Relaxed point defects in PrInO3 (Pnma)

Each is one defect in a periodic cell, named by the atoms that it adds and removes. Nearby atoms may have rearranged, and its site needn't be the most stable one. Unless it was free, the lattice is the bulk crystal's, which may come from another functional.

In in place of one O atom (In17O47Pr16, charge +3), loosely relaxed in r2SCAN:
80
Lattice="0 0 11.3531 -5.9579 -8.2049 5.6765 5.9579 -8.2049 5.6765" pbc="T T T"
Pr -0.372 -2.157 2.948
O 1.14 -3.685 3.94
O -1.873 -3.64 4.663
O -0.345 -6.153 5.087
In -0.042 -8.187 5.722
Pr -2.71 -6.164 5.662
Pr 3.41 -6.152 5.719
In -0.045 -4.121 5.722
In -0.007 -0.029 5.683
O 0.278 -2.105 6.38
O 1.843 -7.688 6.757
O 1.838 -4.62 6.762
O -4.202 -7.653 6.855
O 4.777 -7.673 7.36
O -1.233 -7.607 7.565
O -1.239 -4.694 7.566
O -2.65 -10.389 7.712
O 3.266 -10.259 7.868
Pr 0.725 -6.158 8.297
In -3.15 -8.555 8.43
In 3.058 -8.222 8.492
In 2.924 -12.243 8.583
Pr -0.354 -10.248 8.635
Pr -0.352 -2.07 8.639
In -2.107 -6.135 9.029
O 2.875 -6.156 9.174
O -4.807 -8.837 9.647
O 1.171 -8.61 9.569
O 1.173 -3.704 9.574
O 1.177 -11.721 9.68
O -1.814 -11.826 10.222
O -1.856 -8.785 10.199
O 4.202 -8.732 10.211
O -1.876 -3.571 10.193
O -0.524 -6.157 10.49
O -0.206 -14.362 10.687
Pr 2.577 -10.135 11.154
Pr -3.351 -10.333 11.282
In -0.061 -8.184 11.322
In -0.059 -4.13 11.322
In -0.009 -12.273 11.36
In -0.01 -0.038 11.355
Pr 3.38 -6.156 11.486
O 0.277 -10.223 12.042
Pr -2.685 -6.146 11.96
O 0.265 -2.091 12.027
O 1.756 -7.664 12.402
O 1.749 -4.655 12.413
O 1.753 -12.881 12.526
O -4.229 -7.751 12.541
O -1.183 -12.845 13.039
O 4.75 -7.659 13.045
O -1.192 -7.694 13.124
O -1.193 -4.613 13.126
O 3.319 -10.117 13.375
O -2.694 -10.253 13.541
Pr 0.275 -14.365 14.05
In 2.787 -11.941 14.083
In -2.901 -12.291 14.172
In 2.962 -8.168 14.166
Pr 0.382 -6.156 14.161
In 2.959 -4.142 14.164
Pr -0.379 -10.147 14.305
In -3.036 -8.269 14.252
O -3.266 -6.154 14.721
O 2.712 -6.157 14.837
O 1.145 -11.676 15.316
O 1.139 -8.623 15.289
O -4.778 -8.798 15.353
O -1.756 -11.769 15.884
O 4.145 -8.713 15.896
O -1.879 -8.653 16.021
O -0.18 -14.357 16.347
Pr -3.379 -10.366 16.841
In -0.011 -12.28 17.031
Pr 2.607 -10.197 16.963
O 0.277 -10.204 17.725
O 1.727 -12.745 18.223
O -1.211 -12.846 18.719
Pr 0.274 -14.354 19.757

In in place of one O atom (In17O47Pr16, charge +5), loosely relaxed in r2SCAN:
80
Lattice="0 0 11.3531 -5.9579 -8.2049 5.6765 5.9579 -8.2049 5.6765" pbc="T T T"
Pr -0.369 -2.156 2.982
O 1.155 -3.806 3.797
O -1.801 -3.782 4.633
O -0.316 -6.163 5.113
Pr -2.678 -6.136 5.711
Pr 3.281 -6.037 5.743
In 0.046 -4.143 5.669
In -0.018 -8.137 5.799
O 0.346 -2.097 6.104
O -4.2 -7.849 6.688
O 1.84 -7.64 6.811
O 1.826 -4.523 6.82
O 4.592 -7.811 7.185
O -1.304 -7.41 7.415
O -1.047 -4.372 7.644
O -2.414 -10.255 7.658
O 3.233 -10.32 8.08
Pr -0.264 -2.007 8.342
Pr 0.44 -6.057 8.408
In -2.897 -8.184 8.52
In 3.015 -8.116 8.589
Pr -0.212 -10.25 8.977
O 2.747 -6.079 9.272
O -4.689 -8.783 9.438
O -3.484 -5.902 9.47
O 1.254 -11.965 9.649
O 1.182 -3.505 9.62
O 1.268 -8.632 9.673
O -1.775 -11.777 10.234
O 4.267 -8.761 10.182
O -1.748 -8.651 10.294
O -0.302 -14.384 10.644
O -0.274 -6.111 10.642
Pr 2.718 -10.292 11.104
In -5.833 -8.261 11.243
Pr -3.237 -10.268 11.346
In 0.023 -12.367 11.37
In 0.145 -8.151 11.394
In 0.22 -4.229 11.42
Pr 3.506 -6.182 11.505
Pr -2.449 -6.425 11.627
O 0.356 -10.281 11.875
O -0.072 -2.124 11.951
O 2.174 -4.266 12.205
O -4.027 -7.979 12.423
O 1.839 -7.56 12.492
O 1.735 -12.974 12.554
O -1.206 -12.98 12.992
O 4.905 -7.749 13.012
O -1.104 -4.714 13.014
O -1.025 -7.855 13.2
O 3.299 -10.259 13.354
O -2.522 -10.328 13.592
Pr 0.292 -14.649 13.805
In 2.986 -12.267 14.071
In 3.029 -8.236 14.123
Pr -0.109 -10.136 14.217
In -2.906 -4.204 14.174
In -2.844 -12.312 14.251
In -2.877 -8.342 14.265
Pr 0.431 -6.208 14.259
O -3.137 -6.3 14.786
O 2.813 -6.159 14.764
O -4.787 -8.675 15.232
O 1.174 -8.5 15.34
O 1.76 -11.327 15.516
O -1.105 -11.962 15.663
O 4.223 -8.98 15.681
O -0.275 -14.573 16.119
O -1.711 -9.084 16.117
In 0.874 -12.944 16.413
In 5.785 -8.21 16.847
Pr -3.794 -10.05 16.937
Pr 2.71 -9.899 17.207
In -1.148 -11.101 17.503
O 0.485 -10.046 18.041
O 1.903 -13.074 18.17
O -1.073 -12.843 18.669
Pr 0.422 -14.407 19.751
In -2.907 -12.314 19.858

In in place of one O atom (In17O47Pr16, charge -1), loosely relaxed in r2SCAN:
80
Lattice="0 0 11.3531 -5.9579 -8.2049 5.6765 5.9579 -8.2049 5.6765" pbc="T T T"
In -2.984 -4.132 2.885
In 2.983 -4.108 2.856
Pr -0.385 -2.089 2.885
O 1.19 -3.601 3.943
O -1.685 -3.576 4.496
O -0.171 -6.145 5.074
In 0.041 -4.07 5.694
In 0.069 -8.244 5.774
Pr -2.52 -6.238 5.774
Pr 3.347 -6.108 5.767
O 0.347 -2.055 6.415
O -4.103 -7.797 6.71
O 1.857 -7.592 6.812
O 1.931 -4.5 6.805
O 4.845 -7.981 7.446
O -1.131 -7.631 7.42
O -1.117 -4.532 7.431
O -2.651 -10.311 7.794
O 3.225 -10.262 7.942
Pr 0.471 -6.046 8.325
In -2.995 -4.161 8.388
In -2.906 -8.304 8.466
In 2.985 -8.197 8.529
Pr -0.423 -2.107 8.654
Pr -0.352 -10.329 8.787
O -3.233 -6.322 9.085
O 2.731 -6.166 9.204
O 1.165 -3.624 9.517
O 1.102 -11.93 9.569
O -4.812 -8.755 9.606
O 1.215 -8.693 9.584
O -1.818 -8.796 10.22
O -1.826 -3.639 10.244
O 4.123 -8.738 10.293
O -1.845 -11.907 10.373
O -0.322 -6.076 10.542
O -0.304 -14.394 10.693
In -0.029 -8.047 11.143
Pr 2.604 -10.339 11.202
Pr -3.315 -10.289 11.298
In 0.045 -4.095 11.293
In 0.007 -0.015 11.307
In 5.896 -8.277 11.44
Pr -2.712 -6.035 11.351
In 0.048 -12.349 11.475
Pr 3.305 -6.17 11.488
O 0.211 -10.159 11.73
O 2.081 -12.692 12.022
O 0.345 -2.073 11.966
O -4.213 -7.623 12.426
O 1.694 -4.705 12.572
O 1.517 -7.709 12.68
O -1.356 -7.431 12.886
O -1.164 -4.443 13.061
O -1.075 -13.151 13.196
O 4.738 -7.626 13.15
O 3.314 -10.163 13.401
O -2.569 -10.175 13.539
Pr -0.241 -9.255 13.908
In -3.089 -8.154 14.138
Pr 0.302 -5.935 14.103
Pr 0.367 -14.814 14.262
In -2.792 -12.255 14.278
In 3.011 -8.193 14.252
In 0.449 -11.824 14.645
O -3.235 -6.17 14.896
O 2.651 -6.16 14.889
O -4.806 -8.735 15.24
O 1.359 -8.876 15.519
O -1.751 -8.596 15.879
O 4.18 -8.808 15.951
O -2.256 -12.131 16.341
O -0.357 -14.485 16.436
Pr -3.333 -10.187 16.873
In -0.129 -12.197 17.149
Pr 2.663 -10.338 17.056
O 0.369 -10.174 17.958
O 1.831 -12.777 18.187
O -1.155 -12.797 18.893
Pr 0.372 -14.305 19.781

In in place of one O atom (In17O47Pr16, charge -3), loosely relaxed in r2SCAN:
80
Lattice="0 0 11.3531 -5.9579 -8.2049 5.6765 5.9579 -8.2049 5.6765" pbc="T T T"
In -2.984 -4.127 2.871
Pr -0.402 -2.089 2.863
O 1.187 -3.6 3.945
O -1.687 -3.571 4.494
O -0.166 -6.114 5.084
Pr 3.215 -6.142 5.622
In 0.033 -4.05 5.7
In 0.024 -8.219 5.821
Pr -2.529 -6.202 5.799
In -0.055 -0.111 5.777
O 0.377 -2.063 6.451
O -4.119 -7.76 6.696
O 1.903 -4.502 6.803
O 1.817 -7.557 6.863
O 4.832 -8.069 7.446
O -1.156 -7.547 7.446
O -1.107 -4.513 7.455
O -2.648 -10.262 7.753
O 3.205 -10.29 7.903
Pr 0.523 -5.984 8.348
In -2.992 -12.245 8.496
In -2.935 -8.273 8.474
In 2.973 -8.217 8.521
Pr -0.381 -2.114 8.685
Pr -0.369 -10.355 8.855
O -3.293 -6.305 9.105
O 2.766 -6.198 9.28
O 1.21 -3.654 9.518
O 1.104 -11.947 9.602
O -4.792 -8.795 9.636
O 1.222 -8.731 9.617
O -1.823 -8.789 10.23
O 4.159 -8.794 10.249
O -1.864 -11.876 10.335
O -1.779 -3.6 10.263
O -0.335 -6.083 10.545
O -0.335 -14.41 10.6
Pr 2.578 -10.35 11.171
In -0.037 -8.058 11.17
Pr -3.304 -10.3 11.328
Pr -2.717 -6.034 11.343
In 0.046 -4.095 11.3
In 0.018 -12.419 11.567
Pr 3.323 -6.155 11.555
O 0.184 -10.198 11.743
O 0.349 -2.055 11.943
O 2.112 -12.643 12.013
O -4.165 -7.653 12.42
O 1.55 -7.752 12.627
O 1.667 -4.685 12.569
O -1.342 -13.409 12.887
O -1.305 -7.458 12.92
O -1.149 -4.475 13.079
O 4.774 -7.631 13.164
O 3.42 -10.139 13.318
O -2.561 -10.192 13.573
Pr -0.22 -9.404 13.951
In 2.982 -12.296 14.066
In -3.047 -8.144 14.146
Pr 0.328 -5.99 14.114
In 3.027 -8.217 14.195
Pr 0.254 -14.8 14.325
In -2.588 -12.332 14.274
O 2.703 -6.12 14.685
In 0.559 -11.93 14.752
O -3.224 -6.166 14.91
O -4.791 -8.728 15.241
O 1.324 -8.549 15.498
O 4.156 -8.795 15.932
O -1.744 -8.603 15.895
O -2.26 -12.128 16.409
O -0.363 -14.525 16.534
Pr -3.356 -10.184 16.83
Pr 2.595 -10.292 16.962
In -0.144 -12.108 17.177
O 0.373 -10.112 18.042
O 1.823 -12.801 18.191
O -1.131 -12.74 18.921
Pr 0.39 -14.294 19.743
In -0.012 -16.386 22.661

In in place of one O atom (In17O47Pr16, charge +2, atomic moments summing to 0.8 μB), loosely relaxed in r2SCAN:
80
Lattice="0 0 11.3531 -5.9579 -8.2049 5.6765 5.9579 -8.2049 5.6765" pbc="T T T"
Pr -0.382 -2.191 2.949
O 1.12 -3.744 3.926
O -1.878 -3.651 4.642
O -0.364 -6.152 5.06
Pr -2.722 -6.164 5.642
In -0.047 -8.171 5.725
Pr 3.427 -6.155 5.7
In -0.049 -4.135 5.728
In -0.008 -0.046 5.677
O 0.264 -2.12 6.393
O 1.868 -7.691 6.748
O -4.192 -7.676 6.82
O 1.868 -4.62 6.751
O 4.796 -7.678 7.376
O -1.162 -7.608 7.542
O -1.136 -4.676 7.562
O -2.674 -10.373 7.748
O 3.262 -10.257 7.865
Pr 0.708 -6.158 8.299
In -3.16 -8.533 8.509
In 3.064 -8.219 8.502
In 2.912 -12.243 8.563
Pr -0.361 -10.233 8.638
Pr -0.363 -2.095 8.648
In -2.178 -6.13 8.979
O 2.874 -6.157 9.18
O 1.187 -8.62 9.577
O 1.194 -3.696 9.589
O 1.162 -11.726 9.653
O -4.823 -8.958 9.698
O -1.829 -11.907 10.232
O 4.188 -8.741 10.227
O -1.786 -8.943 10.258
O -1.804 -3.413 10.254
O -0.569 -6.155 10.472
O -0.189 -14.367 10.689
Pr 2.579 -10.172 11.175
Pr -3.36 -10.4 11.285
In -0.063 -8.194 11.318
In -0.061 -4.121 11.321
In -0.008 -12.268 11.354
In -0.003 -0.045 11.357
Pr 3.385 -6.157 11.478
Pr -2.69 -6.151 11.935
O 0.3 -10.23 12.061
O 0.293 -2.085 12.053
O 1.749 -7.656 12.394
O 1.747 -4.659 12.405
O 1.763 -12.837 12.457
O -4.246 -7.736 12.541
O 4.743 -7.653 13.026
O -1.167 -12.843 13.051
O -1.202 -7.688 13.119
O -1.201 -4.621 13.121
O 3.296 -10.134 13.407
O -2.699 -10.257 13.537
Pr 0.309 -14.362 14.018
In 2.766 -11.965 14.148
In 2.958 -8.169 14.15
In -2.895 -12.297 14.181
In -3.052 -8.273 14.235
Pr 0.384 -6.157 14.159
In 2.954 -4.143 14.151
Pr -0.392 -10.111 14.303
O -3.282 -6.156 14.713
O 2.726 -6.158 14.813
O -4.787 -8.803 15.342
O 1.116 -8.56 15.271
O 1.131 -11.545 15.372
O -1.765 -11.76 15.894
O 4.133 -8.637 15.905
O -1.885 -8.646 15.999
O -0.164 -14.357 16.312
Pr -3.373 -10.339 16.864
In -0.01 -12.264 17.023
Pr 2.6 -10.134 16.963
O 0.259 -10.186 17.736
O 1.714 -12.762 18.216
O -1.215 -12.844 18.702
Pr 0.266 -14.352 19.754

In in place of one O atom (In17O47Pr16, charge +4, atomic moments summing to 0.7 μB), loosely relaxed in r2SCAN:
80
Lattice="0 0 11.3531 -5.9579 -8.2049 5.6765 5.9579 -8.2049 5.6765" pbc="T T T"
Pr -0.364 -2.173 2.946
O 1.159 -3.678 3.949
O -1.887 -3.665 4.698
O -0.327 -6.154 5.098
In -0.031 -8.188 5.717
Pr -2.702 -6.163 5.669
Pr 3.376 -6.146 5.738
In -0.036 -4.119 5.714
O 0.286 -2.097 6.352
O 1.832 -7.698 6.758
O 1.828 -4.605 6.766
O -4.237 -7.618 6.856
O 4.736 -7.678 7.306
O -1.262 -7.571 7.598
O -1.259 -4.694 7.588
O -2.634 -10.358 7.722
O 3.264 -10.275 7.861
Pr 0.781 -6.156 8.282
In -3.166 -8.518 8.395
In 3.055 -8.245 8.481
In 2.925 -12.244 8.6
Pr -0.333 -10.227 8.61
Pr -0.323 -2.095 8.598
In -1.971 -6.101 9.093
O 2.928 -6.158 9.151
O -4.822 -8.801 9.622
O 1.156 -8.592 9.569
O 1.154 -3.731 9.576
O 1.179 -11.703 9.683
O -1.783 -11.696 10.187
O 4.214 -8.749 10.186
O -2.004 -3.893 10.23
O -1.971 -8.493 10.252
O -0.419 -6.161 10.533
O -0.255 -14.366 10.666
Pr 2.582 -10.123 11.152
In -0.022 -12.269 11.339
Pr -3.356 -10.254 11.275
In -0.045 -8.181 11.349
In 5.944 -8.219 11.347
In -0.028 -0.05 11.329
In -0.042 -4.142 11.351
Pr 3.375 -6.154 11.489
O 0.265 -10.218 12.029
Pr -2.664 -6.158 11.998
O 0.245 -2.106 12.016
O 1.773 -7.675 12.415
O 1.768 -4.643 12.429
O 1.715 -12.933 12.54
O -4.233 -7.765 12.549
O -1.217 -12.844 12.994
O 4.744 -7.661 13.033
O -1.169 -7.705 13.168
O -1.171 -4.615 13.161
O 3.341 -10.138 13.369
O -2.7 -10.241 13.535
Pr 0.203 -14.374 14.026
In 2.754 -11.953 14.036
In -2.9 -12.271 14.166
In 2.981 -8.188 14.178
Pr 0.415 -6.16 14.177
In 2.976 -4.121 14.178
Pr -0.376 -10.124 14.301
In -3.039 -8.276 14.277
O -3.268 -6.158 14.702
O 2.752 -6.157 14.84
O 1.133 -11.685 15.301
O 1.156 -8.623 15.296
O -4.775 -8.828 15.361
O -1.747 -11.745 15.866
O 4.174 -8.857 15.853
O -1.894 -8.628 16.064
O -0.177 -14.354 16.343
Pr -3.378 -10.377 16.855
In -0.018 -12.289 17.021
Pr 2.602 -10.283 16.957
O 0.288 -10.207 17.715
O 1.726 -12.746 18.225
O -1.216 -12.838 18.71
Pr 0.261 -14.352 19.749

In in place of one O atom (In17O47Pr16, charge -2, atomic moments summing to 0.6 μB), loosely relaxed in r2SCAN:
80
Lattice="0 0 11.3531 -5.9579 -8.2049 5.6765 5.9579 -8.2049 5.6765" pbc="T T T"
In -2.984 -4.132 2.877
Pr -0.398 -2.09 2.874
O 1.185 -3.597 3.939
O -1.694 -3.584 4.501
O -0.169 -6.127 5.072
Pr 3.257 -6.139 5.673
In 0.039 -4.059 5.692
In 0.038 -8.217 5.805
Pr -2.531 -6.206 5.786
In -0.05 -0.079 5.759
O 0.358 -2.052 6.421
O -4.121 -7.761 6.709
O 1.897 -4.505 6.8
O 1.824 -7.57 6.854
O 4.83 -8.043 7.444
O -1.157 -7.562 7.434
O -1.105 -4.513 7.442
O -2.652 -10.27 7.776
O 3.21 -10.286 7.911
Pr 0.504 -6.003 8.344
In -2.953 -4.117 8.405
In -2.99 -12.265 8.509
In -2.928 -8.268 8.474
In 2.974 -8.215 8.527
Pr -0.386 -2.108 8.664
Pr -0.366 -10.345 8.837
O -3.285 -6.293 9.109
O 2.751 -6.192 9.257
O 1.201 -3.644 9.514
O 1.105 -11.943 9.598
O -4.805 -8.768 9.611
O 1.225 -8.726 9.613
O -1.824 -8.776 10.228
O -1.859 -11.873 10.337
O 4.157 -8.78 10.258
O -1.765 -3.602 10.26
O -0.322 -14.413 10.635
O -0.327 -6.086 10.555
Pr 2.591 -10.35 11.186
In -0.027 -8.058 11.163
Pr -3.314 -10.29 11.311
In 0.053 -4.092 11.301
Pr -2.706 -6.043 11.357
In 0.018 -12.395 11.536
Pr 3.317 -6.157 11.527
O 0.192 -10.188 11.735
O 2.09 -12.667 12.041
O 0.356 -2.061 11.96
O -4.174 -7.652 12.42
O 1.536 -7.741 12.647
O 1.681 -4.691 12.566
O -1.307 -13.326 12.946
O -1.312 -7.478 12.925
O 4.764 -7.624 13.145
O -1.159 -4.48 13.07
O 3.37 -10.141 13.358
O -2.564 -10.189 13.556
Pr -0.229 -9.38 13.929
In -3.06 -8.155 14.148
Pr 0.32 -5.979 14.104
In 3.026 -8.199 14.213
Pr 0.28 -14.794 14.267
In -2.673 -12.304 14.268
In 0.563 -11.892 14.753
O 2.681 -6.132 14.751
O -3.224 -6.175 14.9
O -4.789 -8.736 15.243
O 1.34 -8.673 15.51
O 4.17 -8.796 15.933
O -1.743 -8.611 15.889
O -2.247 -12.124 16.378
O -0.359 -14.493 16.479
Pr -3.343 -10.187 16.853
Pr 2.626 -10.308 16.995
In 5.954 -8.203 16.982
In -0.137 -12.134 17.195
O 0.363 -10.124 18.011
O 1.824 -12.808 18.2
O -1.141 -12.758 18.922
Pr 0.384 -14.302 19.765

In in place of one Pr atom (In17O48Pr15, charge -2), loosely relaxed in r2SCAN:
80
Lattice="0 0 11.3531 -5.9579 -8.2049 5.6765 5.9579 -8.2049 5.6765" pbc="T T T"
Pr -0.38 -2.069 2.952
O 1.143 -3.675 3.902
O -1.759 -3.539 4.506
O -0.339 -6.153 4.995
In -5.916 -8.162 5.702
In -0.008 -4.093 5.674
Pr -2.617 -6.15 5.804
Pr 3.35 -6.155 5.801
O 0.292 -2.049 6.358
O -3.908 -7.968 6.506
O 1.783 -7.688 6.763
O 1.778 -4.631 6.776
O 4.689 -7.732 7.345
O -1.156 -7.732 7.417
O -1.152 -4.567 7.422
O 3.24 -10.274 7.834
O -2.706 -10.26 7.857
Pr 0.287 -6.155 8.432
In -3.073 -8.154 8.495
In 2.951 -8.213 8.511
In 2.951 -4.095 8.513
Pr -0.398 -10.237 8.625
Pr -0.396 -2.068 8.62
O -2.923 -6.154 9.186
O 2.638 -6.155 9.187
O 1.129 -11.801 9.57
O 1.162 -8.723 9.618
O 1.173 -3.57 9.628
O -4.708 -8.895 9.688
O -1.792 -11.807 10.239
O -1.803 -8.724 10.241
O 4.166 -8.724 10.224
O -1.8 -3.576 10.242
O -0.279 -14.356 10.634
O -0.221 -6.15 10.726
Pr -3.32 -10.275 11.229
Pr 2.607 -10.279 11.256
In -5.94 -8.196 11.31
In 0.038 -12.349 11.382
In -0.004 -8.217 11.358
Pr -2.582 -6.15 11.447
Pr 3.329 -6.152 11.44
In -0.004 -4.086 11.359
O 0.261 -10.257 12.032
O 0.264 -2.047 12.034
O 2.043 -12.543 12.197
O -4.148 -7.668 12.438
O 1.809 -7.696 12.447
O 1.807 -4.613 12.454
O -1.268 -12.784 13.028
O -1.181 -7.68 13.086
O 4.775 -7.695 13.056
O -1.185 -4.622 13.086
O 3.251 -10.251 13.531
O -2.712 -10.242 13.502
In 0.108 -14.356 14.116
Pr 0.376 -6.15 14.09
In 2.89 -12.355 14.178
In -3 -8.205 14.186
In 2.986 -8.201 14.179
Pr -0.376 -10.245 14.306
O -3.274 -6.157 14.888
O 2.706 -6.155 14.867
O -4.831 -8.703 15.235
O 1.147 -8.641 15.258
O 1.257 -11.623 15.376
O -1.754 -8.781 15.85
O -1.789 -11.791 15.902
O 4.172 -8.702 15.907
O -0.334 -14.356 16.39
Pr -3.346 -10.228 16.936
Pr 2.64 -10.217 16.909
In 0.018 -12.314 16.996
In -0.013 -8.215 17.024
O 0.29 -10.259 17.716
O 1.8 -12.856 18.129
O -1.185 -12.819 18.74
Pr 0.353 -14.364 19.719
In -2.972 -12.311 19.861
In 2.953 -12.31 19.866

In in place of one Pr atom (In17O48Pr15, charge -1, atomic moments summing to 0.8 μB), loosely relaxed in r2SCAN:
80
Lattice="0 0 11.3531 -5.9579 -8.2049 5.6765 5.9579 -8.2049 5.6765" pbc="T T T"
Pr -0.365 -2.076 2.938
O 1.158 -3.654 3.921
O -1.76 -3.562 4.513
O -0.308 -6.153 5.021
In 0.007 -0.01 5.644
In -5.913 -8.168 5.701
In -0.005 -8.212 5.682
In -0.002 -4.096 5.685
Pr -2.616 -6.151 5.784
Pr 3.37 -6.154 5.771
O 0.296 -2.059 6.374
O -3.936 -7.938 6.537
O 1.833 -7.694 6.76
O 1.829 -4.62 6.769
O -1.158 -7.704 7.439
O -1.155 -4.599 7.443
O 4.827 -7.693 7.453
O -2.695 -10.274 7.849
O 3.263 -10.259 7.825
Pr 0.375 -6.156 8.391
In -3.058 -8.187 8.482
In 2.992 -8.208 8.519
Pr -0.383 -10.234 8.634
Pr -0.381 -2.073 8.63
O -3.406 -6.154 9.134
O 2.687 -6.154 9.194
O 1.137 -11.805 9.564
O 1.172 -8.704 9.607
O 1.181 -3.591 9.617
O -4.734 -8.865 9.667
O -1.829 -8.693 10.23
O 4.165 -8.74 10.242
O -1.827 -3.61 10.231
O -1.8 -11.83 10.269
O -0.309 -6.15 10.639
O -0.272 -14.356 10.65
Pr -3.332 -10.271 11.227
Pr 2.609 -10.287 11.248
In -0.013 -8.197 11.34
In -0.012 -4.107 11.341
In 0.043 -12.342 11.38
Pr -2.638 -6.153 11.411
Pr 3.335 -6.153 11.463
O 0.26 -10.247 12.005
O 0.259 -2.057 12.007
O 2.015 -12.575 12.225
O -4.159 -7.671 12.432
O 1.786 -7.674 12.454
O 1.784 -4.633 12.461
O 4.77 -7.673 13.048
O -1.128 -12.813 13.135
O -1.189 -7.673 13.066
O -1.194 -4.635 13.064
O -2.693 -10.255 13.495
O 3.263 -10.236 13.524
Pr 0.356 -6.153 14.095
In 0.141 -14.355 14.198
In -2.966 -12.304 14.197
In 2.903 -12.323 14.163
In -2.991 -8.206 14.172
In 2.985 -8.196 14.181
In 2.985 -4.11 14.185
Pr -0.363 -10.237 14.289
O -3.263 -6.156 14.872
O 2.701 -6.155 14.868
O -4.826 -8.697 15.23
O 1.161 -8.659 15.275
O 1.227 -11.652 15.351
O -1.792 -11.776 15.921
O -1.758 -8.755 15.861
O 4.16 -8.677 15.941
O -0.306 -14.357 16.321
Pr -3.349 -10.223 16.925
Pr 2.628 -10.228 16.905
In 0.007 -12.297 17.004
O 0.296 -10.248 17.731
O 1.791 -12.85 18.12
O -1.191 -12.842 18.729
Pr 0.364 -14.363 19.734
In 2.964 -12.309 19.852
